Relaxed structures from a DFT study of the aqueous cleavage of the Si-O bond of SiH3-OSiH3 (a cluster model of hydrogen silsesquioxane) by HF; 3 further explicit waters

They can include metastable forms and fragments. Learned potentials proposed many of the starting structures.

The reactants' complex (1 F, 13 H, 4 O and 2 Si atoms, singlet), relaxed in B3LYP-D4 in a continuum of water:
20
pbc="F F F"
Si 1.984 0.2 0.833
O 0.77 -0.707 1.52
Si 0.569 -1.777 2.778
F -1.802 2.133 -0.201
O -0.843 -0.706 -2.524
O -1.584 -0.25 0.021
O -0.682 2.033 -2.741
H 2.415 1.249 1.786
H 3.13 -0.681 0.505
H 1.428 0.808 -0.393
H -0.84 -2.223 2.741
H 1.485 -2.927 2.597
H 0.866 -1.095 4.06
H -1.714 1.109 -0.07
H -0.726 0.257 -2.721
H 0.043 -1.091 -2.602
H -0.811 -0.444 0.591
H -1.307 -0.531 -0.896
H -1.108 2.223 -1.878
H -1.274 2.421 -3.404

The products' complex (1 F, 13 H, 4 O and 2 Si atoms, singlet), relaxed in B3LYP-D4 in a continuum of water:
20
pbc="F F F"
Si 1.508 -1.549 1.294
O 0.444 -0.588 0.451
Si -2.052 -0.648 1.124
F -3.645 -0.672 1.564
O 0.705 2.194 0.392
O 0.328 -0.633 -2.16
O 0.254 2.082 -2.324
H 0.948 -2.911 1.475
H 1.7 -0.912 2.615
H 2.798 -1.64 0.569
H -1.88 -1.916 0.394
H -1.345 -0.584 2.417
H -1.945 0.564 0.294
H -0.028 2.599 0.88
H 1.008 2.477 -2.787
H 0.601 1.226 0.531
H 0.28 0.343 -2.332
H 0.43 2.233 -1.362
H -0.512 -0.995 -2.481
H 0.403 -0.671 -0.556

An intermediate (1 F, 13 H, 4 O and 2 Si atoms, singlet), relaxed in B3LYP-D4 in a continuum of water:
20
pbc="F F F"
Si -0.198 -0.195 -3.244
O 0.225 -0.054 -1.672
Si 0.418 -1.283 -0.344
F 0.611 -2.416 1.095
O 0.014 1.639 2.294
O 0.055 -0.758 3.09
O -0.294 2.079 -0.154
H -1.513 -0.877 -3.404
H -0.297 1.162 -3.842
H 0.809 -0.98 -4.008
H 0.809 -2.388 -1.258
H -1.013 -1.156 0.04
H 1.464 -0.437 0.283
H 0.261 -1.442 2.401
H 0.869 2.032 2.546
H -0.115 1.775 1.251
H 0.027 0.629 2.579
H -0.808 -1.006 3.457
H -0.114 1.323 -0.785
H -1.209 2.352 -0.324

An intermediate (1 F, 13 H, 4 O and 2 Si atoms, singlet), relaxed in B3LYP-D4 in a continuum of water:
20
pbc="F F F"
Si 0.062 -0.017 -3.29
O -0.445 0.009 -1.704
Si 0.038 -1.517 -0.128
F 0.379 -2.632 1.102
O 0.256 1.637 2.235
O 0.408 -0.902 3.366
O -0.553 2.193 -0.305
H -0.577 -1.184 -3.937
H -0.351 1.244 -3.951
H 1.538 -0.16 -3.359
H -0.02 -2.436 -1.28
H -1.23 -0.997 0.408
H 1.246 -0.684 0.005
H 0.413 -1.644 2.733
H 1.134 2.016 2.397
H -0.277 1.97 0.623
H 0.305 0.72 2.598
H -0.366 -1.062 3.927
H -0.51 0.894 -1.211
H -1.451 2.55 -0.229
